Relaxed structures from a DFT study of these cases:
- a Ga vacancy with added H near the interface of amorphous SiO2 on amorphous InGaZnO4 (model 2)
- a Ga vacancy near the interface of amorphous SiO2 on amorphous InGaZnO4 (model 2)

They can include metastable forms and reference structures, such as a clean host or a free molecule. Learned potentials proposed many of the starting structures, and made any amorphous part.

A periodic cell (Ga19HIn20O150Si35Zn20, charge +1, net moment 1 μB), relaxed in HSE06:
245
Lattice="11 0 0 0 11 0 0 0 26.7144" pbc="T T T"
O 3.488 9.09 0.038
In 10.98 9.054 0.023
In 8.352 5.737 0.055
Zn 9.017 1.178 0.215
O 6.962 1.457 0.173
Zn 10.719 3.539 0.595
O 7.2 3.957 0.606
O 6.681 6.893 0.713
Zn 5.862 0.123 0.882
O 6.789 9.456 0.902
O 9.746 10.57 0.983
Zn 2.682 7.573 1.149
Ga 2.542 10.525 1.065
O 9.768 7.868 1.299
Zn 2.372 2.566 1.698
O 3.97 6.284 1.695
O 4.234 0.003 1.78
O 9.53 2.425 1.778
O 1.482 9.16 1.772
O 1.022 4.067 1.999
O 1.66 0.855 2.145
O 9.07 5.356 2.06
In 8.502 9.242 2.234
Zn 10.711 6.58 2.325
Zn 10.589 0.748 2.399
In 7.906 3.442 2.614
In 5.747 6.653 2.579
O 1.497 6.83 2.931
O 3.505 3.338 2.999
In 2.852 5.265 3.152
O 6.609 2.041 3.434
O 7.469 7.665 3.438
Ga 4.558 10.287 3.467
O 8.905 10.818 3.531
Ga 1.656 8.584 3.586
O 6.775 5.096 3.669
In 0.074 3.602 3.767
Ga 8.503 6.01 3.801
O 3.541 8.78 3.76
O 6.332 10.2 3.862
Zn 4.805 2.416 4.049
Zn 1.935 0.825 4.247
O 0.171 1.635 4.216
Ga 7.378 0.671 4.42
O 9.173 4.063 4.378
O 4.457 6.268 4.398
O 10.07 6.752 4.398
O 3.877 0.628 4.539
O 0.889 9.988 4.546
Zn 10.076 0.134 5.103
O 1.521 4.651 5.076
Zn 6.903 8.672 5.136
Ga 5.738 5.184 5.356
Ga 3.714 7.689 5.452
O 4.573 3.678 5.629
O 1.794 7.766 5.553
O 8.617 1.373 5.66
Ga 2.765 3.654 6.121
In 0.242 6.294 6.069
O 5.011 8.969 6.057
O 2.314 1.861 6.241
O 6.668 6.766 6.161
O 8.284 9.591 6.165
O 6.181 0.961 6.36
In 9.034 3.278 6.41
O 7.052 4.264 6.436
Ga 1.056 9.462 6.358
In 4.379 10.994 6.541
O 10.967 10.973 6.882
O 9.56 5.303 7.016
O 4.005 6.546 6.987
O 2.615 10.011 7.147
Zn 6.173 2.723 7.237
Zn 7.915 0.408 7.318
Ga 0.859 1.499 7.318
Ga 7.797 5.838 7.318
O 10.839 2.982 7.496
Zn 5.505 7.717 7.525
O 10.905 8.364 7.461
Ga 9.094 8.866 7.598
O 2.72 4.093 7.913
O 1.026 6.085 8.143
O 8.08 2.292 8.189
Ga 2.927 5.975 8.333
O 8.358 7.38 8.369
O 4.314 0.641 8.641
Zn 0.216 4.413 8.742
O 8.453 10.117 8.848
Zn 3.377 2.529 8.854
O 5.411 3.142 8.98
O 1.659 1.312 9.057
O 7.24 5.324 9.093
In 2.681 10.36 9.146
Ga 0.696 7.785 9.168
O 2.597 7.799 9.237
O 5.476 8.363 9.266
Ga 8.717 2.773 9.826
Ga 5.715 4.746 9.85
Ga 8.813 6.241 9.847
O 4.036 5.623 9.871
O 0.688 9.692 10.008
O 9.568 4.471 10.132
Zn 9.901 10.603 10.068
In 5.467 1.452 10.312
O 10.045 1.558 10.314
O 10.427 7.17 10.337
In 7.11 9.003 10.393
Ga 0.819 2.03 10.546
Ga 4.095 7.992 10.483
O 1.141 3.853 10.63
O 3.7 2.434 10.885
O 3.381 9.732 11.027
O 7.457 2.337 11.139
O 6.335 10.813 11.094
O 7.955 7.12 11.252
In 3.249 4.352 11.437
O 8.852 9.759 11.609
O 5.685 4.763 11.746
Zn 10.778 4.758 11.809
O 2.882 6.935 11.779
O 5.428 8.095 11.872
In 1.562 10.065 11.919
O 1.096 1.084 12.105
In 7.787 0.499 12.393
In 9.702 7.904 12.399
Zn 6.804 3.44 12.695
In 6.659 6.48 12.782
O 10.771 6.235 12.979
O 2.761 7.456 12.957
O 2.302 4.641 13.18
O 0.316 9.083 13.343
O 6.388 1.745 13.508
In 4.452 9.006 13.506
O 10.202 3.553 13.566
O 7.902 4.819 13.585
O 9.343 0.737 13.793
H 2.326 3.861 13.791
In 0.354 1.876 13.85
O 8.155 7.647 13.938
O 2.571 10.081 13.869
Zn 1.267 6.064 14.117
O 5.27 6.933 14.22
O 5.778 10.383 14.187
Si 9.063 4.207 14.564
Si 1.189 9.666 14.613
O 2.007 2.664 14.719
Si 5.739 0.892 14.75
O 4.261 1.387 15.143
O 0.306 10.982 15.107
Si 9.629 10.978 15.202
O 8.266 3.068 15.396
O 8.913 9.588 15.391
Si 8.13 8.171 15.468
O 9.794 5.09 15.735
O 2.105 6.301 15.746
Si 3.187 2.412 15.784
Si 5.299 7.321 15.778
O 3.955 8.277 15.814
O 1.371 8.79 15.916
O 6.709 1.085 16.051
O 3.978 3.785 16.137
O 6.614 8.221 16.051
O 9.319 0.934 16.438
Si 2.489 7.688 16.376
Si 8.027 1.91 16.49
O 8.939 7.324 16.561
O 5.173 6.078 16.764
O 2.519 1.802 17.103
Si 9.397 5.891 17.117
Si 4.647 4.652 17.32
O 5.919 3.881 17.92
O 8.218 5.112 17.896
O 2.676 7.743 17.946
O 8.025 2.475 17.986
O 10.564 6.166 18.199
O 0.527 0.625 18.329
Si 1.802 1.637 18.515
Si 7.408 3.864 18.531
O 3.627 4.878 18.538
O 1.267 3.035 19.128
O 9.882 9.631 19.332
O 2.892 0.964 19.509
Si 2.602 7.88 19.536
Si 10.783 10.968 19.606
Si 10.85 6.475 19.78
O 1.104 7.472 19.953
O 3.08 9.346 19.964
O 7.455 3.86 20.14
Si 3.783 5.281 20.104
O 9.807 1.038 20.34
O 3.606 6.866 20.254
O 0.13 5.028 20.471
O 9.653 7.311 20.507
Si 2.582 10.757 20.544
Si 1.213 3.817 20.55
O 5.234 5.003 20.669
Si 9.262 8.879 20.671
O 0.981 10.656 20.667
O 2.654 4.458 20.898
O 7.665 8.969 20.987
Si 6.515 4.364 21.367
O 0.924 2.712 21.695
Si 9.332 0.516 21.803
O 7.718 0.47 21.889
O 9.796 9.911 21.865
O 3.263 0.092 21.951
O 5.563 9.895 22.223
Si 7.163 9.959 22.201
O 5.977 3.134 22.272
O 7.263 5.465 22.253
O 9.981 1.456 22.935
Si 4.412 10.711 23.002
Si 0.408 2.207 23.13
O 9.562 4.986 23.374
O 8.776 7.393 23.356
Si 8.206 5.875 23.5
O 5.082 1.037 23.636
Si 5.412 2.611 23.671
O 7.74 9.68 23.699
O 1.333 1.198 24.013
O 0.421 3.465 24.127
O 4.014 3.328 24.159
O 0.913 5.977 24.249
O 3.785 9.838 24.197
Si 10.737 4.874 24.447
Si 8.815 8.657 24.366
O 6.529 2.917 24.809
O 3.214 7.314 24.761
O 10.242 9.189 24.825
O 7.511 5.644 24.909
Si 2.042 6.352 25.343
Si 3.967 8.66 25.277
O 5.558 8.374 25.427
Si 1.182 1.283 25.632
Si 3.472 3.508 25.668
O 8.134 8.166 25.784
O 2.756 4.941 25.854
O 10.194 4.891 26
O 10.779 1.865 26.184
O 2.379 2.36 26.208
O 1.492 10.829 26.258
Si 6.356 2.923 26.416
O 1.304 7.138 26.547
Si 6.709 8.24 26.524
O 4.74 3.168 26.666

A periodic cell (Ga19HIn20O150Si35Zn20), relaxed in HSE06:
245
Lattice="11 0 0 0 11 0 0 0 26.7144" pbc="T T T"
O 3.485 9.091 0.041
In 10.979 9.054 0.037
In 8.349 5.723 0.061
Zn 9.012 1.167 0.217
O 6.955 1.443 0.16
Zn 10.707 3.531 0.606
O 7.194 3.944 0.601
O 6.682 6.888 0.71
Zn 5.869 0.119 0.911
O 6.798 9.452 0.908
O 9.746 10.566 0.991
Ga 2.542 10.526 1.078
Zn 2.68 7.57 1.162
O 9.768 7.867 1.307
Zn 2.36 2.565 1.714
O 3.98 6.283 1.685
O 9.508 2.413 1.759
O 1.479 9.161 1.776
O 4.236 10.996 1.792
O 1.01 4.06 2.002
O 1.662 0.853 2.148
O 9.07 5.347 2.053
Zn 10.713 6.578 2.335
In 8.504 9.239 2.259
Zn 10.579 0.751 2.413
In 7.901 3.428 2.625
In 5.754 6.647 2.584
O 1.511 6.832 2.914
O 3.528 3.349 2.967
In 2.867 5.269 3.16
O 6.606 2.022 3.437
O 7.479 7.654 3.443
Ga 4.562 10.288 3.485
O 8.901 10.822 3.543
Ga 1.658 8.583 3.597
O 6.777 5.087 3.668
In 0.086 3.617 3.791
Ga 8.51 5.991 3.808
O 3.544 8.781 3.754
O 6.34 10.188 3.863
Zn 4.803 2.419 4.047
O 0.16 1.639 4.195
Zn 1.932 0.833 4.28
O 9.169 4.054 4.366
O 4.469 6.276 4.381
O 10.091 6.734 4.376
Ga 7.365 0.667 4.464
O 0.89 9.994 4.547
O 3.887 0.631 4.551
Zn 10.076 0.135 5.112
O 1.536 4.662 5.061
Zn 6.91 8.664 5.153
Ga 5.73 5.184 5.369
Ga 3.723 7.695 5.444
O 1.803 7.773 5.54
O 4.558 3.684 5.604
O 8.632 1.382 5.671
Ga 2.761 3.652 6.122
In 0.24 6.311 6.089
O 5.013 8.974 6.063
O 2.283 1.868 6.202
O 6.666 6.765 6.158
O 8.304 9.583 6.16
O 6.213 0.944 6.348
In 9.05 3.287 6.424
O 7.044 4.257 6.435
Ga 1.062 9.473 6.364
In 4.394 0.004 6.566
O 4.019 6.523 6.943
O 10.972 10.982 6.886
O 9.546 5.315 6.953
O 2.614 10.046 7.141
Zn 7.965 0.41 7.349
Ga 0.87 1.504 7.339
Zn 6.219 2.698 7.259
Ga 7.8 5.839 7.317
O 10.916 8.355 7.437
O 10.863 3.001 7.493
Zn 5.495 7.708 7.535
Ga 9.103 8.858 7.608
O 2.714 4.095 7.904
O 1.029 6.068 8.135
O 8.115 2.295 8.196
Ga 2.938 5.995 8.311
O 8.374 7.364 8.361
O 4.313 0.667 8.647
Zn 0.306 4.37 8.806
O 8.489 10.117 8.848
Zn 3.371 2.586 8.922
O 5.434 3.13 8.969
O 1.677 1.315 9.063
O 7.28 5.298 9.086
O 2.614 7.828 9.149
Ga 0.723 7.784 9.161
In 2.692 10.355 9.158
O 5.484 8.326 9.277
Ga 8.754 2.783 9.84
Ga 5.743 4.737 9.826
O 4.093 5.626 9.784
Ga 8.85 6.229 9.849
O 0.713 9.663 10.025
O 9.603 4.47 10.131
Zn 9.93 10.577 10.097
In 5.442 1.478 10.347
O 10.059 1.54 10.335
O 10.44 7.188 10.314
In 7.086 8.985 10.443
Ga 4.097 7.945 10.502
Ga 0.851 1.978 10.593
O 1.149 3.808 10.633
O 3.736 2.562 10.921
O 3.435 9.729 10.993
O 6.373 10.851 11.05
O 7.478 2.37 11.144
O 7.979 7.094 11.252
In 3.348 4.531 11.514
O 8.848 9.747 11.615
O 5.688 4.781 11.736
O 3.076 6.85 11.701
Zn 10.854 4.732 11.856
O 5.519 8.137 11.883
In 1.617 9.841 11.967
O 1.11 0.951 12.1
In 7.812 0.524 12.359
In 9.696 7.901 12.406
Zn 6.801 3.442 12.698
In 6.66 6.499 12.786
O 2.649 7.701 12.783
O 10.77 6.253 12.963
O 2.181 4.652 13.146
O 6.362 1.721 13.473
In 4.38 8.929 13.497
O 0.25 9.095 13.453
O 10.183 3.513 13.554
O 7.894 4.816 13.586
O 9.322 0.728 13.798
In 0.367 1.833 13.8
H 2.208 3.917 13.807
Zn 1.427 6.312 13.917
O 8.149 7.643 13.947
O 2.533 10.113 13.929
O 5.251 6.904 14.238
O 5.672 10.363 14.179
Si 9.055 4.181 14.552
Si 5.686 0.875 14.709
O 1.955 2.692 14.731
Si 1.16 9.708 14.678
O 4.233 1.445 15.104
O 0.275 0.028 15.16
Si 9.601 10.984 15.213
O 8.228 3.053 15.378
O 8.905 9.583 15.415
Si 8.13 8.164 15.474
O 9.768 5.053 15.74
O 2.098 6.396 15.659
Si 3.155 2.442 15.766
Si 5.292 7.33 15.785
O 3.973 8.314 15.843
O 6.654 1.074 16.019
O 1.387 8.884 16.017
O 3.929 3.822 16.144
O 6.617 8.21 16.062
Si 2.493 7.734 16.371
O 9.254 0.921 16.454
Si 7.966 1.899 16.468
O 8.94 7.309 16.564
O 5.152 6.099 16.791
O 2.522 1.811 17.1
Si 9.382 5.866 17.105
Si 4.611 4.675 17.325
O 5.876 3.893 17.928
O 8.195 5.104 17.896
O 2.693 7.681 17.947
O 7.958 2.464 17.969
O 10.546 6.132 18.2
O 0.519 0.633 18.325
Si 1.799 1.641 18.503
Si 7.372 3.861 18.517
O 3.602 4.891 18.559
O 1.265 3.035 19.131
O 9.873 9.631 19.328
O 2.884 0.963 19.505
Si 2.588 7.868 19.525
Si 10.776 10.968 19.596
Si 10.839 6.466 19.768
O 1.079 7.482 19.93
O 3.066 9.341 19.933
O 7.43 3.853 20.13
Si 3.768 5.284 20.123
O 9.802 1.034 20.34
O 3.567 6.865 20.295
O 0.139 5.031 20.48
O 9.643 7.305 20.5
Si 2.574 10.748 20.528
Si 1.212 3.811 20.554
O 5.226 5.025 20.684
Si 9.259 8.873 20.663
O 0.973 10.65 20.658
O 2.656 4.437 20.919
O 7.662 8.964 20.986
Si 6.507 4.364 21.363
O 0.913 2.701 21.692
Si 9.331 0.508 21.802
O 3.258 0.067 21.938
O 7.715 0.464 21.89
O 9.793 9.903 21.862
O 5.564 9.886 22.226
Si 7.164 9.952 22.203
O 5.964 3.134 22.267
O 7.272 5.453 22.252
O 9.977 1.447 22.936
Si 4.405 10.701 22.996
Si 0.405 2.198 23.131
O 9.57 4.983 23.372
O 8.777 7.387 23.356
Si 8.211 5.866 23.5
O 5.068 1.035 23.62
Si 5.402 2.607 23.666
O 7.744 9.673 23.699
O 1.329 1.188 24.012
O 0.424 3.459 24.122
O 4.007 3.325 24.157
O 3.784 9.83 24.195
O 0.918 5.971 24.252
Si 10.743 4.868 24.45
Si 8.818 8.649 24.37
O 6.523 2.907 24.802
O 3.22 7.309 24.765
O 10.243 9.181 24.831
O 7.517 5.633 24.908
Si 2.046 6.35 25.348
Si 3.969 8.658 25.284
O 5.561 8.379 25.433
Si 1.178 1.277 25.633
Si 3.467 3.501 25.669
O 8.133 8.159 25.782
O 2.758 4.937 25.855
O 10.195 4.882 25.998
O 10.774 1.859 26.176
O 2.373 2.356 26.2
O 1.494 10.826 26.261
Si 6.353 2.91 26.411
O 1.306 7.137 26.548
Si 6.713 8.239 26.531
O 4.738 3.156 26.658

A periodic cell (Ga19HIn20O150Si35Zn20, charge -1, net moment 1 μB), relaxed in HSE06:
245
Lattice="11 0 0 0 11 0 0 0 26.7144" pbc="T T T"
O 6.938 1.43 0.131
In 8.327 5.712 0.092
In 10.969 9.04 0.096
O 3.5 9.084 0.089
Zn 9 1.157 0.221
O 7.199 3.922 0.584
Zn 10.685 3.522 0.657
O 6.688 6.892 0.744
Zn 5.859 0.129 0.939
O 6.791 9.46 0.927
O 9.72 10.559 1.01
Ga 2.526 10.533 1.085
Zn 2.678 7.582 1.222
O 9.748 7.867 1.371
Zn 2.321 2.574 1.742
O 3.958 6.264 1.714
O 4.212 0.02 1.793
O 9.472 2.393 1.774
O 1.459 9.175 1.803
O 1.61 0.857 2.141
O 0.957 4.052 2.078
O 9.03 5.333 2.094
In 8.477 9.252 2.302
Zn 10.681 6.551 2.381
Zn 10.522 0.754 2.457
In 7.881 3.423 2.642
In 5.721 6.643 2.611
O 3.531 3.361 2.942
O 1.482 6.828 2.938
In 2.835 5.261 3.207
O 6.58 2.027 3.441
O 7.447 7.642 3.458
Ga 4.543 10.267 3.475
Ga 1.637 8.572 3.637
O 8.9 10.84 3.576
O 6.739 5.067 3.678
O 3.53 8.754 3.712
O 6.334 10.214 3.799
In 0.06 3.607 3.893
Ga 8.466 5.973 3.852
Zn 4.769 2.418 4.052
Zn 1.891 0.763 4.21
O 0.164 1.622 4.255
O 9.124 4.03 4.419
O 4.427 6.257 4.416
O 10.056 6.69 4.421
O 3.822 0.627 4.495
Ga 7.325 0.688 4.502
O 0.903 9.982 4.605
O 1.533 4.636 5.105
Zn 6.846 8.682 5.116
Zn 10.059 0.11 5.18
Ga 5.699 5.136 5.369
Ga 3.7 7.69 5.473
O 4.505 3.68 5.607
O 1.786 7.765 5.552
O 8.605 1.351 5.731
O 4.993 8.995 5.978
O 6.643 6.712 6.111
O 8.259 9.553 6.115
Ga 2.746 3.666 6.203
In 0.172 6.322 6.152
O 6.138 0.974 6.289
O 2.431 1.835 6.377
In 4.273 0.078 6.518
In 8.995 3.255 6.504
O 6.963 4.181 6.474
Ga 1.091 9.441 6.459
O 0.003 10.94 6.915
O 3.999 6.588 7.018
O 9.449 5.295 7.058
Zn 7.821 0.365 7.346
Ga 7.684 5.785 7.345
O 2.673 9.928 7.256
Ga 0.914 1.432 7.4
Zn 6.129 2.674 7.426
O 10.911 2.973 7.354
O 10.805 8.293 7.398
Zn 5.556 7.713 7.477
Ga 8.992 8.795 7.58
O 2.746 4.148 7.997
O 1.046 6.067 8.073
O 7.965 2.246 8.258
Ga 2.961 6.111 8.445
O 8.169 7.371 8.413
O 4.43 0.584 8.599
Zn 0.655 4.246 8.645
Zn 3.334 2.429 8.834
O 8.348 10.076 8.789
O 5.421 8.67 9.049
O 1.679 1.435 9.095
O 7.051 5.259 9.054
O 5.225 3.03 9.178
Ga 0.574 7.747 9.173
In 3.551 9.608 9.165
O 2.442 7.792 9.29
O 4.133 5.852 9.937
Ga 8.675 5.993 9.866
Ga 8.538 2.57 9.966
Ga 5.565 4.678 9.971
O 0.416 9.466 10.054
Zn 9.78 10.476 10.069
O 9.919 1.391 10.225
O 10.321 6.881 10.206
In 7.072 8.744 10.263
In 5.258 1.149 10.47
Ga 0.636 1.978 10.506
O 0.817 3.776 10.51
O 9.063 4.255 10.528
O 3.512 10.609 11.003
O 7.912 7.003 11.208
O 6.122 10.404 11.218
O 7.291 1.903 11.273
O 3.929 2.413 11.53
Ga 3.8 6.852 11.539
O 8.745 9.548 11.533
In 1.597 9.984 11.675
O 5.911 4.621 11.803
Zn 10.629 4.629 11.772
H 3.222 1.838 11.853
O 1.079 1.078 12.025
O 5.408 7.768 12.054
O 2.812 8.268 12.142
In 9.836 7.799 12.239
In 7.604 0.054 12.485
O 3.082 5.517 12.583
Zn 7.194 3.293 12.654
In 4.418 9.594 12.724
O 10.92 6.153 12.831
In 6.852 6.336 12.865
In 4.269 3.979 13.166
O 0.281 9.103 13.2
O 8.225 4.672 13.519
O 10.468 3.425 13.645
Zn 1.587 6.111 13.691
O 2.456 10.441 13.725
O 8.928 0.673 13.843
O 8.379 7.483 13.842
O 5.749 10.94 13.796
In 0.862 1.91 13.866
O 5.769 2.601 13.85
O 2.727 2.934 14.157
O 5.48 5.913 14.335
Si 1.162 9.764 14.404
Si 9.318 4.104 14.592
Si 5.548 1.259 14.772
O 0.166 0.006 14.932
Si 9.512 10.927 15.133
O 3.988 7.992 15.299
Si 8.148 8.047 15.334
O 4.101 1.296 15.447
O 8.915 9.463 15.351
O 8.48 3.032 15.469
O 1.985 6.294 15.504
Si 5.287 7.022 15.493
O 6.534 8.079 15.524
O 9.91 5.105 15.74
O 1.487 8.87 15.677
O 1.397 2.571 15.794
O 6.678 1.215 15.94
Si 3.099 2.551 15.862
Si 2.535 7.671 16.034
O 3.996 3.929 16.093
O 9.219 0.75 16.481
Si 8.052 1.865 16.481
O 8.722 7.212 16.576
O 5.148 6.202 16.879
Si 9.416 5.857 17.095
Si 4.678 4.719 17.323
O 2.932 2.085 17.455
O 2.792 7.788 17.619
O 5.965 3.931 17.873
O 8.358 4.986 17.946
O 7.976 2.381 18.004
O 10.568 6.27 18.152
O 0.682 0.853 18.368
Si 7.427 3.808 18.52
O 3.677 4.866 18.579
Si 1.96 1.861 18.672
Si 2.696 8.007 19.194
O 1.322 3.23 19.256
O 9.89 9.84 19.271
Si 10.864 0.127 19.56
O 3.111 9.514 19.586
Si 10.932 6.638 19.688
O 1.21 7.613 19.685
O 2.911 1.17 19.799
O 3.699 7.054 20.012
O 7.395 3.828 20.138
Si 3.842 5.458 20.071
O 9.924 1.192 20.362
O 0.196 5.252 20.502
O 9.787 7.506 20.461
Si 2.61 10.749 20.49
Si 1.282 4.05 20.64
Si 9.343 9.049 20.614
O 1.011 10.625 20.602
O 5.286 5.22 20.694
O 2.71 4.739 20.97
O 7.75 9.087 20.973
Si 6.503 4.426 21.351
Si 9.413 0.641 21.8
O 0.997 2.96 21.808
O 9.866 10.041 21.845
O 7.796 0.568 21.919
O 3.248 10.775 21.952
Si 7.267 10.041 22.22
O 5.873 3.237 22.254
O 7.34 5.451 22.253
O 5.67 9.927 22.279
O 10.046 1.581 22.942
Si 4.44 10.67 23.004
Si 0.469 2.326 23.183
O 9.597 4.99 23.437
O 8.787 7.399 23.383
O 4.981 1.099 23.518
Si 8.234 5.875 23.524
Si 5.338 2.657 23.64
O 7.849 9.735 23.711
O 1.371 1.262 24.03
O 3.959 3.366 24.181
O 0.465 3.511 24.265
O 0.91 6.028 24.305
O 3.879 9.871 24.279
Si 8.855 8.657 24.398
Si 10.754 4.915 24.532
O 6.479 2.901 24.776
O 3.216 7.344 24.789
O 7.518 5.642 24.923
O 10.29 9.149 24.872
Si 3.992 8.666 25.333
Si 2.05 6.389 25.391
O 5.574 8.342 25.465
Si 1.185 1.303 25.654
Si 3.451 3.533 25.704
O 8.144 8.181 25.804
O 2.757 4.975 25.898
O 10.198 4.924 26.076
O 10.769 1.855 26.205
O 2.359 2.393 26.251
O 1.515 10.845 26.256
Si 6.341 2.903 26.391
O 1.312 7.163 26.596
Si 6.727 8.24 26.561
O 4.737 3.173 26.664

A periodic cell (Ga19HIn20O150Si35Zn20, charge -2), relaxed in HSE06:
245
Lattice="11 0 0 0 11 0 0 0 26.7144" pbc="T T T"
O 6.942 1.423 0.12
In 8.328 5.708 0.105
In 10.97 9.031 0.112
O 3.483 9.089 0.086
Zn 9.007 1.146 0.227
O 7.201 3.918 0.581
Zn 10.683 3.516 0.686
O 6.689 6.893 0.75
O 6.796 9.463 0.934
Zn 5.876 0.144 0.983
O 9.723 10.547 1.018
Ga 2.515 10.543 1.108
Zn 2.675 7.588 1.244
O 9.741 7.852 1.378
O 3.948 6.264 1.728
O 4.211 0.013 1.797
O 9.458 2.38 1.767
Zn 2.317 2.568 1.799
O 1.457 9.173 1.819
O 0.949 4.05 2.114
O 9.025 5.321 2.107
O 1.61 0.856 2.171
In 8.473 9.239 2.319
Zn 10.672 6.546 2.409
Zn 10.52 0.745 2.477
In 7.874 3.404 2.646
In 5.717 6.625 2.62
O 3.556 3.373 2.95
O 1.475 6.833 2.96
In 2.829 5.261 3.24
O 6.566 1.993 3.399
O 7.445 7.617 3.469
Ga 4.529 10.262 3.48
O 8.898 10.815 3.592
O 6.724 5.044 3.684
Ga 1.632 8.581 3.667
O 3.524 8.748 3.733
O 6.323 10.186 3.79
In 0.06 3.622 3.945
Ga 8.453 5.943 3.873
Zn 4.769 2.4 4.085
O 0.118 1.628 4.238
Zn 1.874 0.816 4.331
O 9.102 4.013 4.431
O 4.426 6.253 4.424
O 10.046 6.659 4.445
O 3.822 0.615 4.506
Ga 7.303 0.671 4.503
O 0.895 9.994 4.629
O 1.534 4.64 5.144
Zn 6.828 8.655 5.121
Zn 10.063 0.122 5.214
Ga 5.681 5.122 5.385
Ga 3.692 7.68 5.497
O 4.492 3.666 5.631
O 1.78 7.77 5.57
O 8.588 1.31 5.735
O 5.005 8.957 6.011
O 6.648 6.675 6.126
O 8.206 9.547 6.139
O 6.115 1.018 6.191
In 0.18 6.313 6.17
O 2.328 1.841 6.27
Ga 2.745 3.644 6.282
In 4.296 0.045 6.526
In 8.957 3.193 6.513
O 6.945 4.154 6.482
Ga 1.091 9.47 6.489
O 0.023 10.974 6.948
O 3.981 6.57 7.019
O 9.452 5.227 7.094
O 2.675 9.946 7.274
Zn 7.71 0.339 7.358
Zn 6.021 2.679 7.427
O 10.845 2.936 7.437
Ga 7.674 5.724 7.365
O 10.787 8.309 7.385
Ga 0.955 1.459 7.479
Zn 5.56 7.661 7.503
Ga 8.968 8.783 7.583
O 2.775 4.216 8.017
O 0.955 6.036 8.113
O 7.892 2.213 8.238
Ga 2.91 6.092 8.437
O 8.201 7.311 8.382
O 4.829 0.196 8.524
Zn 0.142 4.36 8.743
O 8.299 10.035 8.804
O 1.761 1.48 9.141
O 7.062 5.216 9.104
O 5.16 3.027 9.174
Ga 0.566 7.789 9.155
O 2.419 7.79 9.191
O 5.396 8.384 9.193
In 3.624 9.53 9.169
Zn 2.94 3.101 9.579
Ga 8.7 6.039 9.833
Ga 8.527 2.577 9.91
Ga 5.558 4.647 10.015
O 4.068 5.776 9.976
O 0.409 9.509 10.026
Zn 9.742 10.463 10.065
O 9.901 1.386 10.175
O 9.34 4.267 10.218
O 10.337 6.937 10.214
In 5.116 1.155 10.33
In 7.043 8.766 10.328
Ga 0.61 1.917 10.512
O 0.968 3.731 10.482
O 3.5 10.7 10.925
O 7.319 1.98 11.242
O 7.952 6.999 11.208
O 6.085 10.47 11.209
O 3.808 2.547 11.31
Ga 3.864 6.856 11.546
O 8.713 9.568 11.553
In 1.609 10.04 11.635
Zn 10.745 4.586 11.769
H 3.202 2.102 11.914
O 5.899 4.671 11.851
O 2.91 8.353 11.926
O 1.004 1.08 12.071
O 5.464 7.784 12.12
In 9.851 7.802 12.229
In 7.576 0.132 12.459
Zn 7.137 3.292 12.659
O 3.13 5.624 12.684
In 4.438 9.663 12.664
O 10.934 6.135 12.803
In 6.895 6.344 12.865
O 0.354 9.02 13.133
In 4.346 4.214 13.543
O 8.243 4.671 13.458
O 10.496 3.467 13.594
Zn 1.555 6.083 13.73
O 2.483 10.384 13.681
O 8.909 0.698 13.824
O 5.756 10.96 13.795
In 0.953 1.983 13.923
O 5.773 2.608 13.864
O 8.41 7.466 13.859
O 2.831 2.97 14.082
O 5.55 5.885 14.388
Si 1.174 9.726 14.36
Si 9.333 4.114 14.544
Si 5.542 1.268 14.787
O 0.134 10.896 14.87
Si 9.513 10.932 15.094
O 3.997 7.935 15.301
Si 8.159 8.055 15.337
O 8.849 9.496 15.332
O 8.49 3.044 15.42
O 4.105 1.28 15.464
O 1.982 6.251 15.54
Si 5.307 7.006 15.539
O 6.547 8.054 15.55
O 1.505 8.825 15.632
O 9.895 5.12 15.71
Si 3.021 2.506 15.83
O 6.694 1.225 15.94
O 1.409 2.182 15.851
O 3.985 3.954 16.012
Si 2.539 7.639 16.033
O 9.248 0.766 16.445
Si 8.081 1.876 16.443
O 8.77 7.248 16.583
O 5.161 6.169 16.906
Si 9.409 5.857 17.077
Si 4.65 4.673 17.302
O 3.089 2.251 17.515
O 2.804 7.795 17.614
O 5.936 3.881 17.861
O 8.303 5.016 17.9
O 8.013 2.407 17.967
O 10.56 6.222 18.155
O 0.754 0.845 18.351
Si 7.411 3.808 18.486
Si 2.021 1.893 18.614
O 3.664 4.872 18.564
Si 2.703 8.007 19.189
O 1.32 3.218 19.256
O 9.941 9.85 19.257
Si 10.917 0.144 19.536
O 3.118 9.511 19.585
Si 10.939 6.62 19.679
O 1.216 7.598 19.665
O 2.944 1.179 19.773
O 3.704 7.054 20.01
O 7.393 3.833 20.11
Si 3.846 5.455 20.055
O 9.956 1.196 20.339
O 9.801 7.509 20.444
O 0.207 5.246 20.511
Si 2.636 10.77 20.471
Si 1.295 4.039 20.63
Si 9.377 9.059 20.59
O 1.039 10.644 20.61
O 5.292 5.218 20.68
O 7.78 9.098 20.95
O 2.72 4.736 20.963
Si 6.507 4.42 21.333
Si 9.444 0.644 21.774
O 1.024 2.961 21.817
O 9.891 10.043 21.831
O 7.825 0.573 21.899
O 3.285 10.787 21.933
O 5.876 3.234 22.244
Si 7.299 10.046 22.203
O 7.347 5.433 22.251
O 5.702 9.928 22.273
O 10.066 1.581 22.926
Si 4.464 10.667 22.994
Si 0.486 2.323 23.183
O 9.6 4.984 23.449
O 8.781 7.391 23.382
O 5.005 1.093 23.519
Si 8.235 5.865 23.527
Si 5.347 2.655 23.635
O 7.88 9.739 23.695
O 1.378 1.258 24.04
O 3.965 3.356 24.181
O 0.47 3.507 24.268
O 0.909 6.023 24.32
O 3.892 9.862 24.262
Si 8.861 8.65 24.398
Si 10.756 4.907 24.545
O 6.488 2.906 24.77
O 3.212 7.346 24.792
O 7.522 5.64 24.929
O 10.3 9.122 24.88
Si 3.987 8.671 25.337
Si 2.054 6.386 25.403
O 5.568 8.343 25.478
Si 1.188 1.306 25.665
Si 3.456 3.524 25.706
O 8.137 8.188 25.8
O 2.77 4.971 25.896
O 10.199 4.912 26.089
O 10.77 1.858 26.21
O 2.362 2.393 26.255
O 1.512 10.848 26.269
Si 6.349 2.898 26.386
O 1.317 7.154 26.61
Si 6.727 8.244 26.569
O 4.745 3.165 26.66
